Relaxed point defects in ZnIn2S4 (I-4)

Each is one defect in a periodic cell, named by the atoms that it adds and removes. Nearby atoms may have rearranged, and its site needn't be the most stable one. Unless it was free, the lattice is the bulk crystal's, which may come from another functional.

In in place of one Zn atom (In17S32Zn7, charge +1), relaxed in r2SCAN:
56
Lattice="-11.0027 0 0 0 -11.0027 0 -5.5014 -5.5014 11.2014" pbc="T T T"
Zn -5.502 -11 0.023
In -2.817 -8.202 0.017
Zn -5.497 -5.496 0.006
In -8.194 -2.8 0.017
S -4.09 -9.767 1.439
S -6.887 -6.719 1.445
S -1.398 -6.735 1.415
S -9.606 -4.274 1.417
S -6.91 -1.238 1.432
S -9.523 -9.711 1.495
S -4.106 -4.284 1.451
S -1.474 -1.295 1.491
In -5.498 -8.252 2.816
In -11.023 -8.201 2.845
In -10.984 -2.803 2.845
In -5.509 -2.753 2.813
S -9.492 -12.353 4.167
S -3.993 -12.357 4.177
S -12.52 -9.651 4.163
S -7.02 -9.646 4.177
S -3.984 -6.853 4.182
S -9.47 -6.835 4.184
S -12.541 -4.165 4.181
S -7.026 -4.147 4.181
Zn -8.247 -13.741 5.602
Zn -2.759 -13.746 5.606
In -11.005 -11 5.596
In -5.504 -11.001 5.594
Zn -2.753 -8.259 5.601
Zn -8.241 -8.25 5.61
In -11.005 -5.499 5.594
In -5.504 -5.499 5.593
S -12.344 -12.526 7.023
S -6.843 -12.518 7.03
S -9.657 -9.48 7.019
S -4.155 -9.489 7.024
S -12.325 -7.039 7.022
S -6.839 -7.016 7.044
S -9.68 -3.962 7.018
S -4.159 -3.986 7.036
In -13.705 -5.484 8.344
In -8.307 -5.518 8.342
In -13.754 -11.01 8.376
In -8.255 -10.998 8.377
S -6.806 -15.028 9.707
S -15.208 -6.974 9.708
S -12.24 -15.118 9.789
S -15.268 -12.402 9.77
S -9.788 -12.381 9.757
S -12.226 -9.622 9.759
S -6.745 -9.601 9.771
S -9.772 -6.885 9.787
In -5.502 -16.5 11.198
In -13.705 -13.691 11.176
Zn -5.505 -11.002 11.187
In -8.304 -8.31 11.174
